Relaxed surfaces of Hf5Ge3B (P63/mcm)

Miller indices refer to the conventional cell with roughly a = 8.0 Å, c = 5.6 Å. A slab's termination, or an adsorbate's site, needn't be the most stable one. Unless it was free, the lattice is the bulk crystal's, which may come from another functional.

A (10-10) slab (4 B, 12 Ge and 20 Hf atoms), relaxed in r2SCAN:
36
Lattice="5.5823 0 0 0 8.0127 0 0 0 27.4613" pbc="T T F"
Ge 1.396 2.332 7.506
Ge 4.187 5.68 7.506
Hf 0 0 7.995
Hf 2.791 0 7.995
Hf 4.187 3.062 8.575
Hf 1.396 4.95 8.575
B 0 4.006 10.241
B 2.791 4.006 10.241
Ge 4.187 0.848 10.273
Hf 1.396 2.079 10.292
Hf 4.187 5.934 10.292
Ge 1.396 7.165 10.273
Hf 4.187 3.053 11.925
Hf 1.396 4.959 11.925
Hf 0 0 12.57
Hf 2.791 0 12.57
Ge 1.396 2.41 13.027
Ge 4.187 5.603 13.027
Ge 4.187 1.596 14.434
Ge 1.396 6.417 14.434
Hf 0 4.006 14.891
Hf 2.791 4.006 14.891
Hf 1.396 0.953 15.537
Hf 4.187 7.06 15.537
B 0 0 17.22
B 2.791 0 17.22
Hf 4.187 1.928 17.169
Ge 1.396 3.158 17.188
Ge 4.187 4.854 17.188
Hf 1.396 6.085 17.169
Hf 1.396 0.944 18.886
Hf 4.187 7.069 18.886
Hf 0 4.006 19.467
Hf 2.791 4.006 19.467
Ge 4.187 1.674 19.955
Ge 1.396 6.339 19.955

A (11-20) slab (6 B, 18 Ge and 30 Hf atoms), relaxed in r2SCAN:
54
Lattice="5.5823 0 0 0 13.8785 0 0 0 26.8706" pbc="T T F"
Hf 4.187 0 7.689
Ge 4.187 2.734 7.834
Ge 4.187 11.144 7.834
Hf 1.396 1.722 8.509
Hf 1.396 12.157 8.509
Ge 4.187 6.939 8.719
B 0.062 0 9.417
B 2.73 0 9.417
Hf 2.832 4.591 9.389
Hf 5.542 4.591 9.389
Hf 2.832 9.287 9.389
Hf 5.542 9.287 9.389
Ge 1.396 6.939 10.119
Hf 4.187 1.64 10.455
Hf 4.187 12.239 10.455
Ge 1.396 2.761 11.013
Ge 1.396 11.118 11.013
Hf 1.396 0 11.385
Hf 4.187 6.939 11.54
Ge 4.187 4.202 11.84
Ge 4.187 9.676 11.84
Hf 1.396 5.276 12.434
Hf 1.396 8.603 12.434
Ge 4.187 0 12.624
Hf 0 2.335 13.435
Hf 2.791 2.335 13.435
B 0 6.939 13.435
B 2.791 6.939 13.435
Hf 0 11.543 13.435
Hf 2.791 11.543 13.435
Ge 1.396 0 14.247
Hf 4.187 5.276 14.437
Hf 4.187 8.603 14.437
Ge 1.396 4.202 15.031
Ge 1.396 9.676 15.031
Hf 1.396 6.939 15.331
Hf 4.187 0 15.486
Ge 4.187 2.761 15.857
Ge 4.187 11.118 15.857
Hf 1.396 1.64 16.415
Hf 1.396 12.239 16.415
Ge 4.187 6.939 16.752
B 2.853 0 17.453
B 5.521 0 17.453
Hf 0.041 4.591 17.482
Hf 2.75 4.591 17.482
Hf 0.041 9.287 17.482
Hf 2.75 9.287 17.482
Ge 1.396 6.939 18.151
Hf 4.187 1.722 18.361
Hf 4.187 12.157 18.361
Ge 1.396 2.734 19.037
Ge 1.396 11.144 19.037
Hf 1.396 0 19.182

A (0001) slab (8 B, 24 Ge and 40 Hf atoms), relaxed in r2SCAN:
72
Lattice="8.0127 0 0 0 13.8785 0 0 0 26.1647" pbc="T T F"
Hf 3.954 2.229 7.588
Hf 3.954 11.649 7.588
B 3.863 6.939 8.207
Ge 4.868 0 8.745
Ge 1.559 2.693 8.695
Ge 5.586 4.075 8.738
Ge 5.586 9.803 8.738
Ge 1.559 11.186 8.695
Ge 0.8 6.939 8.974
Hf 5.929 6.939 8.977
Hf 2.991 5.138 9.079
Hf 2.991 8.74 9.079
Hf 2.018 0 9.151
Hf 7.04 1.643 9.162
Hf 7.04 12.235 9.162
Hf 7.984 4.573 10.041
Hf 7.984 9.306 10.041
B 3.976 6.939 10.157
B 0.037 0 10.338
Hf 4.008 2.262 10.317
Hf 4.008 11.617 10.317
Ge 7.221 6.939 11.565
Ge 6.425 2.76 11.682
Ge 2.396 4.157 11.677
Hf 4.973 5.26 11.67
Hf 2.057 6.939 11.69
Hf 4.973 8.619 11.67
Ge 2.396 9.721 11.677
Ge 6.425 11.119 11.682
Ge 3.186 0 11.759
Hf 6.086 0 11.801
Hf 0.975 1.689 11.773
Hf 0.975 12.189 11.773
Hf 7.993 4.632 13.029
B 3.992 6.939 13.036
Hf 7.993 9.246 13.029
B 0.014 0 13.128
Hf 4.026 2.307 13.136
Hf 4.026 11.572 13.136
Hf 3.032 5.25 14.392
Ge 0.82 6.939 14.405
Hf 5.933 6.939 14.363
Hf 3.032 8.628 14.392
Hf 1.949 0 14.474
Hf 7.047 1.68 14.495
Ge 1.61 2.782 14.488
Ge 5.594 4.179 14.483
Ge 5.594 9.699 14.483
Ge 1.61 11.097 14.488
Hf 7.047 12.199 14.495
Ge 4.798 0 14.6
Hf 8.011 4.678 15.848
B 3.969 6.939 15.827
Hf 8.011 9.201 15.848
B 0.03 0 16.008
Hf 4.035 2.366 16.124
Hf 4.035 11.512 16.124
Hf 4.979 5.296 17.003
Hf 1.989 6.939 17.014
Hf 4.979 8.583 17.003
Hf 1.016 1.801 17.086
Hf 1.016 12.077 17.086
Ge 3.206 0 17.19
Hf 6.09 0 17.187
Ge 6.433 2.864 17.426
Ge 7.151 6.939 17.42
Ge 6.433 11.014 17.426
Ge 2.448 4.246 17.469
Ge 2.448 9.632 17.469
B 0.144 0 17.958
Hf 0.052 4.71 18.576
Hf 0.052 9.169 18.576

A (21-30) slab (8 B, 24 Ge and 40 Hf atoms), relaxed in r2SCAN:
72
Lattice="5.5823 0 0 0 21.1997 0 0 0 27.0427" pbc="T T F"
Ge 4.187 17.599 7.514
Hf 4.187 14.863 7.87
Hf 1.396 16.69 8.386
Ge 4.187 12.189 8.512
Hf 2.796 19.652 8.782
Hf 5.578 19.652 8.782
Hf 1.396 13.307 8.997
Ge 1.396 0.817 9.072
B 0.058 15.165 9.575
B 2.733 15.165 9.575
Ge 4.187 3.931 10.184
Ge 4.187 8.199 10.188
Hf 4.187 1.159 10.309
Hf 4.187 16.984 10.293
Hf 2.832 10.629 10.373
Hf 5.541 10.629 10.373
Ge 1.396 18.13 10.677
Hf 1.396 2.942 10.926
Hf 4.187 13.734 10.888
Ge 4.187 19.747 11.221
Hf 2.832 6.03 11.309
Hf 5.542 6.03 11.309
Hf 1.396 15.509 11.512
Ge 1.396 8.471 11.558
Ge 1.396 12.727 11.641
Hf 1.396 20.882 11.633
B 2.813 1.521 12.203
B 5.56 1.521 12.203
Ge 4.187 11.47 12.704
Ge 4.187 15.75 12.721
Hf 4.187 3.309 12.943
Hf 4.187 8.72 12.983
Hf 0 18.193 13.108
Hf 2.791 18.193 13.108
Ge 1.396 4.518 13.233
Hf 4.187 0.084 13.529
Hf 1.396 10.516 13.513
Ge 4.187 6.082 13.81
Hf 0 13.606 13.935
Hf 2.791 13.606 13.935
Hf 1.396 1.88 14.06
Hf 1.396 7.291 14.1
Ge 1.396 16.05 14.322
Ge 1.396 20.33 14.338
B 0.022 9.079 14.839
B 2.769 9.079 14.839
Hf 4.187 10.917 15.409
Ge 4.187 19.073 15.401
Ge 4.187 2.128 15.484
Hf 4.187 16.29 15.53
Hf 0.041 4.57 15.733
Hf 2.751 4.57 15.733
Ge 1.396 12.053 15.821
Hf 4.187 7.658 16.117
Hf 1.396 18.065 16.154
Ge 4.187 13.669 16.366
Hf 1.396 9.441 16.734
Hf 1.396 14.816 16.749
Hf 0.041 21.17 16.67
Hf 2.75 21.17 16.67
Ge 1.396 2.401 16.854
Ge 1.396 6.669 16.859
B 2.849 16.634 17.468
B 5.525 16.634 17.468
Ge 4.187 9.783 17.971
Hf 4.187 18.493 18.045
Hf 0.005 12.148 18.261
Hf 2.787 12.148 18.261
Ge 1.396 19.611 18.531
Hf 4.187 15.11 18.657
Hf 1.396 16.937 19.172
Ge 1.396 14.201 19.529
